Relaxed structures from a DFT study of one W atom on free-standing monolayer 1T-PtSe2 with two Se vacancies, one in each face and as close as they can be

They can include metastable forms and reference structures, such as a clean host or a free molecule. Learned potentials proposed many of the starting structures, and made any amorphous part.

A slab (Pt16Se30W), relaxed in r2SCAN+rVV10:
47
Lattice="14.737 0 0 -7.3685 12.7626 0 0 0 17" pbc="T T F"
Se -5.366 12.513 6.627
Se 0.74 2.627 7.043
Se 4.76 2.742 7.058
Se 2.775 5.839 7.149
Se 11.928 2.623 7.201
Se 8.283 2.69 7.24
Se -0.948 5.832 7.162
Se 6.488 5.925 7.247
Se 0.938 9.009 7.196
Se 4.652 9.101 7.203
Se 2.782 12.272 7.19
Se 10.111 5.949 7.294
Se -0.99 12.142 7.314
Se -2.726 9.061 7.402
Se 8.345 9.215 7.378
Pt 7.481 11.595 8.132
Pt 2.626 1.63 8.193
Pt 0.902 4.718 8.417
Pt 13.799 1.434 8.455
Pt 6.411 1.576 8.519
Pt 4.619 4.787 8.488
Pt 11.974 4.75 8.515
Pt 2.796 7.964 8.497
Pt 0.967 11.14 8.527
Pt 10.126 1.602 8.569
Pt 8.287 4.814 8.581
Pt -0.862 7.911 8.569
Pt 6.476 8.057 8.592
Pt 4.562 11.202 8.564
Pt -4.576 8.017 8.729
Pt -2.586 11.068 8.84
W -4.951 11.857 8.923
Se 2.749 3.603 9.685
Se -0.9 3.644 9.765
Se 6.426 3.704 9.842
Se 0.986 6.807 9.833
Se 4.62 6.917 9.838
Se 2.757 10.053 9.846
Se 8.26 0.51 9.866
Se 12.008 0.526 9.851
Se 4.306 0.58 9.876
Se 10.137 3.729 9.893
Se -2.691 6.823 9.91
Se 6.4 10.242 9.853
Se 8.266 6.933 9.952
Se -0.6 9.915 10.043
Se -4.308 9.941 10.373

A slab (Pt16Se30W), relaxed in r2SCAN+rVV10:
47
Lattice="14.737 0 0 -7.3685 12.7626 0 0 0 17" pbc="T T F"
Se -4.283 12.635 6.877
Se 8.152 8.749 7.09
Se -2.767 9.037 7.135
Se -0.851 12.314 7.2
Se 8.34 2.689 7.322
Se 4.682 2.779 7.31
Se -0.928 5.845 7.296
Se 10.123 5.803 7.27
Se 2.763 5.851 7.345
Se 0.92 9.054 7.286
Se 0.878 2.652 7.367
Se 12.027 2.654 7.359
Se 6.43 5.895 7.386
Se 4.571 9.057 7.375
Se 2.81 12.218 7.353
Pt -5.903 11.016 7.587
Pt -2.76 11.245 8.392
W 6.833 11.923 8.394
Pt 2.815 1.705 8.523
Pt 10.099 7.978 8.491
Pt 6.463 1.636 8.608
Pt -2.761 4.795 8.637
Pt -0.958 8.004 8.564
Pt 0.893 11.19 8.603
Pt 10.186 1.593 8.668
Pt 0.891 4.799 8.656
Pt 4.595 4.815 8.71
Pt 8.299 4.8 8.657
Pt 2.717 7.989 8.671
Pt 6.426 8.004 8.709
Pt 4.537 11.135 8.73
Pt -0.807 1.529 8.76
Se -4.659 10.204 9.647
Se 4.579 0.526 9.846
Se -1.025 10.151 9.84
Se 8.287 0.548 9.942
Se -2.805 6.978 9.888
Se 8.33 6.954 9.949
Se 12.014 0.528 10.034
Se 2.71 3.702 9.995
Se 6.46 3.733 10.009
Se 10.144 3.733 9.973
Se 0.853 6.945 9.953
Se 4.557 6.956 10.049
Se -0.937 3.859 10.063
Se 2.545 10.044 10.084
Se 6.41 10.161 10.123

A slab (Pt16Se30W, net moment 4 μB), relaxed in r2SCAN+rVV10:
47
Lattice="14.737 0 0 -7.3685 12.7626 0 0 0 17" pbc="T T F"
Se 8.328 8.767 6.908
Se 4.692 2.711 7.331
Se 11.966 2.678 7.332
Se 6.462 5.841 7.334
Se 10.161 5.846 7.315
Se -0.886 5.862 7.314
Se 2.802 5.86 7.333
Se -2.722 9.08 7.291
Se 0.97 9.059 7.314
Se 4.671 9.122 7.335
Se -0.919 12.262 7.346
Se 0.931 2.605 7.396
Se 8.326 2.664 7.352
Pt 6.702 12.131 7.444
Se -4.749 12.197 7.436
Se 2.868 12.265 7.362
W 8.301 10.576 8.43
Pt -4.586 8.013 8.587
Pt -0.884 8.004 8.632
Pt 2.821 8.012 8.636
Pt 6.529 8.045 8.615
Pt 0.968 11.201 8.63
Pt -0.846 1.605 8.741
Pt 2.747 1.6 8.68
Pt 6.455 1.606 8.691
Pt 10.197 1.609 8.701
Pt -2.726 4.796 8.651
Pt 0.948 4.796 8.65
Pt 4.623 4.791 8.683
Pt 8.319 4.793 8.664
Pt -2.76 11.183 8.67
Pt 4.673 11.204 8.735
Se 8.333 6.944 9.948
Se -2.76 6.968 9.932
Se 4.577 0.542 10.003
Se 8.325 0.54 9.994
Se 12.069 0.558 10.044
Se 2.772 3.726 9.989
Se 6.481 3.737 10.007
Se 10.168 3.748 9.997
Se -0.884 3.754 9.983
Se 0.965 6.947 9.966
Se 4.663 6.95 9.965
Se -4.564 10.093 10.044
Se -0.872 10.132 9.954
Se 2.772 10.121 9.988
Se 6.515 10.139 10.092

A slab (Pt16Se30W, net moment 2 μB), relaxed in r2SCAN+rVV10:
47
Lattice="14.737 0 0 -7.3685 12.7626 0 0 0 17" pbc="T T F"
Se -4.537 12.18 6.772
Se 0.876 2.444 6.888
Se 11.905 2.683 6.943
Se 4.726 2.753 6.921
Se -0.939 5.818 6.96
Se 2.751 5.814 7.002
Se -2.788 9.041 7.035
Se 0.927 9.019 6.977
Se -0.901 12.264 6.972
Se 8.316 2.75 7.054
Se 6.45 6.023 7.136
Se 10.069 6.011 7.086
Se 4.628 9.136 7.147
Se 2.88 12.26 7.055
Se 8.176 9.506 7.286
Pt 2.764 1.45 8.14
Pt 13.897 1.191 8.193
Pt 0.884 4.636 8.223
Pt 6.464 1.633 8.322
Pt 11.957 4.785 8.298
Pt -0.919 7.942 8.308
Pt 2.743 7.952 8.344
Pt -2.722 11.173 8.318
Pt 0.949 11.175 8.295
W -6.49 12.163 8.3
Pt 10.162 1.634 8.366
Pt 4.584 4.785 8.356
Pt 8.277 4.88 8.413
Pt -4.626 8.132 8.468
Pt 4.561 11.214 8.543
Pt 6.41 8.128 8.552
Se -0.948 3.542 9.496
Se 2.713 3.529 9.528
Se 4.582 0.555 9.586
Se 0.892 6.789 9.595
Se -2.764 6.904 9.646
Se -0.899 10.108 9.607
Se 8.302 0.531 9.657
Se 12.033 0.587 9.7
Se 6.437 3.739 9.68
Se 10.135 3.765 9.671
Se 4.552 6.889 9.721
Se 2.687 10.066 9.673
Se 8.285 7.027 9.787
Se -4.203 10.096 10.024
Se 5.995 10.03 10.224
Pt 8.241 10.872 10.228

A slab (Pt16Se30W), relaxed in r2SCAN+rVV10:
47
Lattice="14.737 0 0 -7.3685 12.7626 0 0 0 17" pbc="T T F"
Se 0.684 1.357 6.76
Se -4.388 12.084 6.929
Se 4.666 2.733 7.036
Se 11.886 2.652 7.106
Se 8.288 2.773 7.138
Se -0.927 5.87 7.065
Se 2.748 5.911 7.114
Se -2.721 9.062 7.147
Se 0.953 9.081 7.134
Se -0.876 12.273 7.114
Se 6.442 6.024 7.199
Se 10.083 5.987 7.157
Se 4.644 9.23 7.249
Se 8.171 9.421 7.221
Se 2.87 12.312 7.198
W -6.676 11.898 7.994
Pt 2.739 1.404 8.188
Pt 0.902 4.757 8.319
Pt 13.666 1.111 8.415
Pt 6.433 1.657 8.431
Pt 4.573 4.81 8.423
Pt 11.968 4.792 8.391
Pt -0.885 7.98 8.45
Pt 10.109 1.669 8.517
Pt 8.27 4.899 8.493
Pt 2.779 8.037 8.475
Pt -4.597 8.116 8.507
Pt -2.663 11.17 8.473
Pt 0.974 11.216 8.458
Pt 6.424 8.145 8.598
Pt 4.625 11.321 8.659
Se -0.874 3.489 9.475
Se 2.646 3.522 9.506
Se 4.561 0.59 9.699
Se -2.761 6.916 9.719
Se 8.256 0.583 9.794
Se 6.416 3.775 9.767
Se 10.122 3.816 9.789
Se 4.59 6.921 9.797
Se 0.937 6.955 9.789
Se 8.297 7.049 9.834
Se -0.825 10.119 9.807
Se 2.746 10.143 9.829
Se 11.874 0.624 9.973
Se -4.211 10.074 10.085
Pt 8.341 11.051 10.14
Se 6.121 10.106 10.24

A slab (Pt16Se30W, net moment 2 μB), relaxed in r2SCAN+rVV10:
47
Lattice="14.737 0 0 -7.3685 12.7626 0 0 0 17" pbc="T T F"
Se -4.198 12.18 6.82
Se 8.376 8.836 6.993
Se 0.611 1.384 7.161
Se 4.639 2.688 7.225
Se 8.292 2.725 7.299
Se -0.902 5.867 7.332
Se 2.749 5.853 7.306
Se 6.417 5.876 7.323
Se 10.12 5.859 7.31
Se -2.637 8.986 7.263
Se 0.985 9.06 7.327
Se 4.653 9.183 7.344
Se -0.835 12.232 7.29
Se 11.886 2.764 7.375
Se 2.849 12.293 7.4
W -5.529 10.746 8.149
Pt 2.746 1.366 8.414
Pt 7.313 12.142 8.423
Pt 6.434 1.612 8.595
Pt 0.915 4.8 8.639
Pt 4.571 4.753 8.612
Pt 8.269 4.83 8.646
Pt -4.538 8.001 8.599
Pt 2.816 8.011 8.641
Pt 6.502 8.063 8.585
Pt -2.65 11.129 8.579
Pt 10.118 1.658 8.707
Pt -2.777 4.856 8.68
Pt -0.838 7.978 8.668
Pt 0.981 11.197 8.656
Pt 13.539 1.67 8.825
Pt 4.605 11.257 8.8
Se 2.668 3.5 9.767
Se 4.597 0.525 9.879
Se 6.423 3.719 9.94
Se 4.646 6.918 9.927
Se 8.317 6.989 9.93
Se 6.587 10.271 9.907
Se 8.259 0.568 9.976
Se -0.905 3.822 9.971
Se 10.098 3.797 10.014
Se -2.726 6.966 9.988
Se 0.999 6.996 10.042
Se -0.849 10.116 9.99
Se 2.751 10.095 10.026
Se -4.351 10.061 10.121
Se 11.843 0.557 10.18

A slab (Pt16Se30W, net moment 2 μB), relaxed in r2SCAN+rVV10:
47
Lattice="14.737 0 0 -7.3685 12.7626 0 0 0 17" pbc="T T F"
Se -4.463 12.232 6.909
Se 8.299 8.937 7.031
Se 0.892 2.606 7.149
Se 4.655 2.655 7.126
Se 2.788 5.819 7.15
Se -0.909 5.858 7.133
Se -2.738 9.018 7.107
Se 0.968 9.025 7.139
Se 8.332 2.637 7.185
Se 11.955 2.697 7.182
Se 6.445 5.821 7.19
Se 10.108 5.866 7.169
Se -0.892 12.21 7.153
Se 4.651 9.081 7.257
Se 2.915 12.203 7.255
W -5.72 10.813 8.334
Pt 2.729 1.538 8.375
Pt 0.923 4.76 8.446
Pt 6.451 1.57 8.483
Pt 10.196 1.585 8.536
Pt -0.899 1.691 8.515
Pt 4.592 4.722 8.489
Pt -2.767 4.821 8.477
Pt 8.299 4.767 8.508
Pt -4.575 7.992 8.489
Pt -0.889 7.972 8.466
Pt 2.79 7.951 8.487
Pt 6.478 7.95 8.52
Pt -2.729 11.132 8.457
Pt 0.974 11.158 8.471
Pt 4.624 11.104 8.706
Pt 7.13 12.107 8.847
Se 4.547 0.516 9.761
Se 8.315 0.515 9.819
Se 2.725 3.668 9.798
Se 6.453 3.681 9.818
Se 10.155 3.73 9.839
Se -0.926 3.828 9.807
Se -2.734 6.93 9.804
Se 0.946 6.888 9.808
Se 8.326 6.899 9.827
Se -0.874 10.097 9.785
Se 12.047 0.557 9.926
Se 4.553 6.817 9.854
Se 2.687 10.028 9.864
Se 6.485 9.987 9.999
Se -4.322 9.992 10.091

A slab (Pt16Se30W), relaxed in r2SCAN+rVV10:
47
Lattice="14.737 0 0 -7.3685 12.7626 0 0 0 17" pbc="T T F"
Se -4.643 12.173 6.909
Se 0.877 2.572 6.959
Se 4.612 2.643 7.013
Se 8.266 2.62 7.033
Se 11.956 2.624 7.018
Se -0.933 5.813 7.003
Se 2.765 5.805 7.008
Se 6.424 5.804 7.047
Se 0.919 9 6.994
Se 8.302 8.981 6.956
Se 4.637 9.052 7
Se -0.957 12.18 7.036
Se 2.783 12.206 7.013
Se 10.109 5.856 7.067
Se -2.785 9.002 7.052
Pt 2.724 1.537 8.267
Pt 13.797 1.519 8.264
Pt 0.903 4.719 8.301
Pt 11.973 4.741 8.349
Pt -0.915 7.937 8.336
Pt 2.776 7.958 8.312
Pt 6.458 7.964 8.332
Pt 0.935 11.136 8.317
Pt 4.635 11.164 8.324
Pt 6.415 1.546 8.363
Pt 10.136 1.56 8.35
Pt 4.58 4.744 8.371
Pt 8.274 4.75 8.368
Pt 10.116 7.961 8.413
Pt -2.837 11.114 8.385
W -5.917 10.845 8.571
Pt 0.908 0.244 9.559
Se 12.04 0.479 9.607
Se 2.708 3.631 9.64
Se 0.924 6.867 9.649
Se 6.575 10.192 9.568
Se 4.529 0.499 9.666
Se 8.288 0.486 9.666
Se -0.907 3.722 9.67
Se 6.435 3.671 9.686
Se 10.13 3.68 9.686
Se -2.748 6.869 9.685
Se 4.604 6.909 9.657
Se 8.262 6.88 9.71
Se 2.697 10.036 9.673
Se -0.895 10.069 9.666
Se -4.362 9.919 10.091

A slab (Pt16Se30W, net moment 2 μB), relaxed in r2SCAN+rVV10:
47
Lattice="14.737 0 0 -7.3685 12.7626 0 0 0 17" pbc="T T F"
Se 0.606 1.082 6.899
Se -4.368 12.082 6.955
Se 4.587 2.634 7.15
Se 8.231 9.164 7.099
Se 8.298 2.665 7.237
Se -0.922 5.821 7.179
Se 10.133 5.841 7.204
Se 2.749 5.869 7.201
Se 6.416 5.865 7.216
Se -2.716 9.028 7.167
Se 0.952 9.059 7.224
Se 4.64 9.188 7.244
Se -0.847 12.203 7.224
Se 11.965 2.543 7.304
Se 2.841 12.255 7.317
W -6.564 11.581 8.19
Pt 2.738 1.393 8.341
Pt -4.631 8.041 8.444
Pt 6.428 1.591 8.521
Pt 0.912 4.766 8.474
Pt 4.572 4.758 8.511
Pt 8.276 4.81 8.531
Pt 11.979 4.751 8.527
Pt -0.897 7.958 8.518
Pt 2.795 8.013 8.534
Pt 6.463 8.048 8.502
Pt -2.712 11.134 8.498
Pt 13.673 1.277 8.639
Pt 10.104 1.599 8.646
Pt 0.969 11.164 8.587
Pt 4.689 11.275 8.672
Se 2.647 3.519 9.651
Se -0.855 3.578 9.694
Se -4.74 10.26 9.665
Se 4.562 0.522 9.804
Se 6.419 3.721 9.844
Se -2.792 6.927 9.787
Se 4.632 6.915 9.83
Se 8.294 6.975 9.802
Se 6.631 10.257 9.782
Se 8.235 0.536 9.91
Se 10.112 3.766 9.897
Se 0.943 6.984 9.883
Se -0.89 10.072 9.898
Se 2.804 10.103 9.908
Pt 0.957 0.35 10.052
Se 11.869 0.523 10.101

A slab (Pt16Se30W), relaxed in r2SCAN+rVV10:
47
Lattice="14.737 0 0 -7.3685 12.7626 0 0 0 17" pbc="T T F"
Se 0.591 1.226 6.787
Se -4.429 12.006 6.864
Se 4.569 2.686 7.005
Se -0.946 5.835 7.047
Se 11.844 2.629 7.079
Se 8.218 2.744 7.09
Se 2.717 5.883 7.064
Se 6.402 5.971 7.124
Se 10.078 5.982 7.147
Se 0.906 9.063 7.086
Se 4.631 9.226 7.104
Se -0.952 12.234 7.095
Se 2.742 12.312 7.112
Se -2.75 9.016 7.167
Se 8.281 9.379 7.21
W -6.674 11.85 8.115
Pt 2.7 1.348 8.201
Pt 0.88 4.73 8.3
Pt 13.572 1.127 8.434
Pt 6.38 1.632 8.4
Pt 4.539 4.795 8.377
Pt 11.939 4.757 8.366
Pt 8.235 4.875 8.429
Pt -0.898 7.941 8.434
Pt 2.774 8.037 8.384
Pt 6.449 8.144 8.435
Pt 0.92 11.19 8.423
Pt 10.035 1.652 8.461
Pt -4.612 8.068 8.531
Pt -2.696 11.106 8.483
Pt 4.591 11.346 8.495
Se -0.905 3.482 9.469
Se 2.628 3.499 9.489
Se 6.548 10.403 9.633
Se 4.521 0.544 9.715
Se 6.38 3.76 9.712
Se -2.758 6.857 9.726
Se 0.962 6.95 9.744
Se 4.596 6.96 9.702
Se 2.762 10.141 9.728
Se 8.198 0.562 9.753
Se 10.075 3.792 9.753
Se 8.232 7.012 9.779
Se -0.842 10.077 9.799
Se 11.758 0.57 9.925
Pt -5.345 12.064 10.006
Se -4.214 9.955 10.213

A slab (Pt16Se30W), relaxed in r2SCAN+rVV10:
47
Lattice="14.737 0 0 -7.3685 12.7626 0 0 0 17" pbc="T T F"
Se 11.746 2.833 6.909
Se 4.688 2.717 7.327
Se 8.279 2.683 7.334
Se 2.781 5.844 7.343
Se -0.877 5.873 7.29
Se 10.133 5.883 7.315
Se 8.292 9.031 7.33
Se -2.745 9.072 7.314
Se 0.95 9.081 7.314
Se -0.903 12.266 7.334
Se 2.856 12.254 7.334
Se 0.811 2.561 7.433
Se 6.461 5.886 7.351
Se 4.677 9.121 7.36
Se -4.656 12.274 7.394
Pt 6.479 12.509 7.441
W 13.303 1.907 8.429
Pt 10.221 1.638 8.615
Pt -2.731 4.791 8.587
Pt -0.889 8.002 8.632
Pt 2.805 8.009 8.629
Pt -2.751 11.193 8.65
Pt 0.97 11.207 8.636
Pt 2.75 1.588 8.677
Pt 6.45 1.616 8.683
Pt 0.927 4.789 8.668
Pt 4.609 4.795 8.688
Pt 8.3 4.815 8.663
Pt -4.588 8.011 8.651
Pt 6.482 8.034 8.699
Pt -6.412 11.233 8.738
Pt 4.661 11.216 8.732
Se 10.17 3.751 9.948
Se -2.724 6.896 9.932
Se 4.602 0.546 9.988
Se 8.342 0.572 9.964
Se 2.748 3.701 10
Se -0.917 3.771 10.043
Se 6.466 3.752 10.006
Se 0.961 6.949 9.953
Se 4.62 6.947 9.992
Se 8.319 6.939 9.997
Se -4.571 10.128 9.982
Se -0.88 10.132 9.966
Se 2.773 10.11 9.987
Se 6.507 10.18 10.041
Se 12.028 0.58 10.091

A slab (Pt16Se30W, net moment 2 μB), relaxed in r2SCAN+rVV10:
47
Lattice="14.737 0 0 -7.3685 12.7626 0 0 0 17" pbc="T T F"
Se 14.283 0.5 6.483
Se 12.026 2.741 7.717
Se -0.855 5.859 7.74
Se 0.944 9.079 7.727
Se -0.93 12.295 7.706
Se 2.811 12.253 7.749
Se 4.533 2.702 7.804
Se 8.354 2.692 7.8
Se 2.795 5.826 7.764
Se 6.478 5.886 7.816
Se 10.152 5.88 7.784
Se -2.759 9.09 7.765
Se 4.637 9.068 7.784
Se 8.319 9.09 7.842
Se -4.707 12.321 7.826
Pt -0.318 2.304 8.394
W 6.481 12.695 8.708
Pt 0.922 11.209 9.047
Pt 6.435 1.642 9.064
Pt 10.226 1.623 9.101
Pt 2.627 1.672 9.084
Pt -2.715 4.824 9.087
Pt 0.989 4.829 9.129
Pt 4.61 4.794 9.136
Pt 8.324 4.817 9.128
Pt -4.572 8.016 9.124
Pt -0.892 8.013 9.058
Pt 2.773 7.993 9.069
Pt 6.479 8.035 9.144
Pt -2.781 11.241 9.055
Pt 4.583 11.15 9.107
Pt -6.398 11.291 9.262
Se -0.819 3.678 10.3
Se 4.556 0.588 10.363
Se 8.299 0.573 10.366
Se 2.738 3.722 10.45
Se 6.47 3.739 10.444
Se 10.199 3.752 10.426
Se 4.614 6.946 10.43
Se -2.708 6.951 10.414
Se 0.931 6.98 10.389
Se -0.913 10.168 10.375
Se 12.023 0.475 10.469
Se 8.323 6.948 10.457
Se -4.457 10.098 10.517
Se 2.618 10.056 10.481
Se 6.447 10.165 10.492

A slab (Pt16Se30W, net moment 2 μB), relaxed in r2SCAN+rVV10:
47
Lattice="14.737 0 0 -7.3685 12.7626 0 0 0 17" pbc="T T F"
Se 6.769 12.219 6.099
Se 1.025 2.604 7.952
Se 11.997 2.689 8.024
Se -0.835 5.842 8.031
Se 2.87 5.836 7.98
Se 1.001 9.042 8.016
Se 4.722 9.069 8.011
Se 4.59 2.568 8.109
Se 8.323 2.644 8.1
Se 6.536 5.867 8.08
Se 10.175 5.856 8.059
Se -2.711 9.08 8.089
Se 8.481 9.177 8.11
Se -0.964 12.226 8.08
Se 2.853 12.214 8.059
W 6.719 12.25 8.338
Pt 2.702 1.408 9.332
Pt -0.796 1.695 9.272
Pt 1.028 4.749 9.302
Pt 2.86 7.978 9.317
Pt 0.972 11.167 9.348
Pt 6.436 1.569 9.43
Pt 10.216 1.589 9.382
Pt -2.685 4.786 9.365
Pt 4.668 4.758 9.356
Pt 8.353 4.782 9.412
Pt -4.513 7.997 9.434
Pt -0.835 7.974 9.356
Pt 6.592 8.044 9.353
Pt 4.72 11.162 9.35
Pt -6.012 11.366 9.395
Pt -2.731 11.144 9.492
Se 12.153 0.55 10.646
Se 2.81 3.6 10.588
Se 1.038 6.891 10.645
Se 4.712 6.933 10.634
Se 6.671 10.234 10.608
Se 4.529 0.49 10.732
Se 8.343 0.521 10.693
Se 6.491 3.715 10.733
Se 10.215 3.718 10.711
Se -0.809 3.838 10.746
Se -2.659 6.894 10.701
Se 8.369 6.928 10.724
Se 2.737 10.032 10.747
Se -0.818 10.077 10.687
Se -4.398 10.031 10.901

A slab (Pt16Se30W, net moment 2 μB), relaxed in r2SCAN+rVV10:
47
Lattice="14.737 0 0 -7.3685 12.7626 0 0 0 17" pbc="T T F"
Se 1.019 2.734 6.943
Se 4.722 2.743 7.035
Se -2.823 9.035 7.047
Se -4.716 12.284 6.998
Se 12.091 2.301 7.078
Se 8.327 2.651 7.121
Se -0.931 5.793 7.063
Se 10.168 5.804 7.103
Se 2.798 5.871 7.055
Se 6.487 5.936 7.133
Se 0.856 9.02 7.115
Se -0.975 12.242 7.066
Se 4.562 9.141 7.213
Se 8.233 9.238 7.173
Se 2.686 12.14 7.174
W 13.262 0.339 8.15
Pt 2.828 1.64 8.233
Pt -2.868 11.176 8.344
Pt 6.443 1.602 8.415
Pt 12.023 4.656 8.394
Pt 0.946 4.793 8.364
Pt 4.639 4.822 8.409
Pt 8.312 4.799 8.437
Pt -0.995 7.938 8.392
Pt 2.713 7.963 8.435
Pt 10.081 8.008 8.387
Pt -6.643 11.538 8.368
Pt 10.095 1.515 8.483
Pt 6.444 8.089 8.476
Pt 0.805 11.12 8.465
Pt 4.44 11.127 8.646
Pt 0.299 1.605 9.099
Se 4.517 0.541 9.66
Se 2.792 3.705 9.691
Se 10.164 3.675 9.736
Se -2.821 6.844 9.675
Se 0.862 6.873 9.723
Se -4.624 10.113 9.743
Se -1.083 10.071 9.715
Se 8.214 0.505 9.78
Se -0.807 3.709 9.824
Se 6.462 3.74 9.754
Se 4.598 6.947 9.757
Se 8.283 6.95 9.751
Se 6.469 10.281 9.791
Se 2.438 9.929 9.938
Se 11.766 0.433 10.057

A slab (Pt16Se30W, net moment 2 μB), relaxed in r2SCAN+rVV10:
47
Lattice="14.737 0 0 -7.3685 12.7626 0 0 0 17" pbc="T T F"
Se 1.408 2.741 6.886
Se 11.617 2.695 7.077
Se -0.946 5.853 7.132
Se 2.846 5.874 7.204
Se 4.722 2.672 7.312
Se 6.472 5.887 7.323
Se 10.061 5.875 7.265
Se -2.792 9.043 7.293
Se 0.911 9.038 7.285
Se -0.94 12.237 7.343
Se 8.29 2.63 7.381
Se 4.595 9.097 7.356
Se 8.288 9.096 7.358
Se -4.65 12.202 7.362
Se 2.74 12.198 7.372
Pt -0.816 2.149 7.561
Pt 0.968 4.755 8.395
W 6.355 12.729 8.387
Pt 2.861 1.588 8.525
Pt 11.934 4.764 8.483
Pt 4.623 4.785 8.611
Pt -0.938 7.937 8.561
Pt 2.747 7.948 8.604
Pt 10.118 7.982 8.634
Pt 6.444 1.578 8.709
Pt 10.118 1.572 8.702
Pt 8.28 4.796 8.653
Pt 6.449 8.034 8.67
Pt -2.787 11.14 8.653
Pt 0.888 11.127 8.669
Pt 4.525 11.136 8.73
Pt -6.466 11.309 8.753
Se -0.889 3.625 9.634
Se 2.721 3.705 9.849
Se 0.886 6.807 9.84
Se 10.162 3.745 9.941
Se -2.75 6.849 9.883
Se 4.595 6.91 9.944
Se 4.539 0.5 9.993
Se 8.282 0.476 10.045
Se 6.44 3.734 10.008
Se 8.283 6.927 9.971
Se -0.948 10.034 9.95
Se 6.447 10.152 10.034
Se 11.982 0.487 10.114
Se -4.513 10.027 10.062
Se 2.584 9.955 10.082

A slab (Pt16Se30W), relaxed in r2SCAN+rVV10:
47
Lattice="14.737 0 0 -7.3685 12.7626 0 0 0 17" pbc="T T F"
Se 0.853 2.613 7.149
Se 4.734 2.71 7.094
Se 11.87 2.69 7.14
Se 8.285 8.9 7.141
Se -4.659 12.16 7.149
Se 8.294 2.629 7.219
Se -0.933 5.824 7.18
Se 2.769 5.826 7.178
Se 6.444 5.833 7.219
Se 10.131 5.825 7.214
Se -2.771 9.007 7.18
Se 0.929 9.021 7.151
Se 4.646 9.053 7.193
Se -0.918 12.212 7.178
Se 2.815 12.224 7.193
Pt 2.764 1.573 8.411
Pt 6.447 1.571 8.519
Pt 10.13 1.573 8.544
Pt 13.763 1.567 8.53
Pt 0.91 4.753 8.486
Pt 4.605 4.762 8.519
Pt 8.289 4.762 8.531
Pt 11.972 4.77 8.535
Pt 10.138 7.948 8.535
Pt -0.916 7.956 8.492
Pt 2.774 7.969 8.494
Pt 6.448 7.951 8.544
Pt -2.777 11.139 8.487
Pt 0.94 11.145 8.494
Pt 8.26 11.1 8.532
Pt 4.603 11.142 8.564
W 0.889 0.49 9.519
Se 4.553 0.507 9.806
Se 2.736 3.655 9.806
Se 0.922 6.89 9.815
Se -0.92 10.081 9.815
Se 2.741 10.067 9.822
Se 8.286 0.487 9.858
Se 11.993 0.485 9.854
Se 6.439 3.694 9.85
Se 10.133 3.702 9.865
Se -0.903 3.808 9.905
Se -2.734 6.906 9.861
Se 4.585 6.897 9.858
Se 8.293 6.889 9.865
Se -4.501 10.04 9.906
Se 6.436 10.108 9.854

A slab (Pt16Se30), relaxed in r2SCAN+rVV10:
46
Lattice="14.737 0 0 -7.3685 12.7626 0 0 0 17" pbc="T T F"
Se 0.894 2.581 7.128
Se -0.924 5.845 7.128
Se -2.782 9.065 7.128
Se 0.937 9.066 7.132
Se -4.7 12.267 7.131
Se 12.035 2.607 7.229
Se 4.649 2.701 7.181
Se 8.317 2.689 7.223
Se 2.773 5.857 7.17
Se 6.473 5.886 7.225
Se 10.132 5.866 7.212
Se 4.658 9.127 7.207
Se 8.261 9.147 7.233
Se -0.924 12.26 7.17
Se 2.851 12.257 7.206
Pt 2.733 1.593 8.406
Pt 0.911 4.753 8.443
Pt -0.921 7.993 8.438
Pt -2.81 11.2 8.444
Pt -0.844 1.492 8.498
Pt 6.438 1.611 8.523
Pt -2.734 4.768 8.497
Pt 4.6 4.796 8.523
Pt -4.62 8.036 8.498
Pt 2.782 8.008 8.472
Pt 0.944 11.193 8.472
Pt -6.512 11.311 8.503
Pt 10.193 1.604 8.551
Pt 8.303 4.811 8.555
Pt 6.471 8.052 8.554
Pt 4.65 11.209 8.592
Se 4.533 0.546 9.79
Se 8.306 0.543 9.825
Se -0.879 3.66 9.765
Se 2.725 3.677 9.789
Se -2.749 6.938 9.782
Se 0.909 6.92 9.77
Se 4.609 6.947 9.826
Se -0.934 10.114 9.772
Se 2.733 10.103 9.814
Se -4.65 10.196 9.768
Se 12.08 0.535 9.868
Se 6.446 3.738 9.863
Se 10.164 3.739 9.866
Se 8.306 6.958 9.867
Se 6.488 10.221 9.872
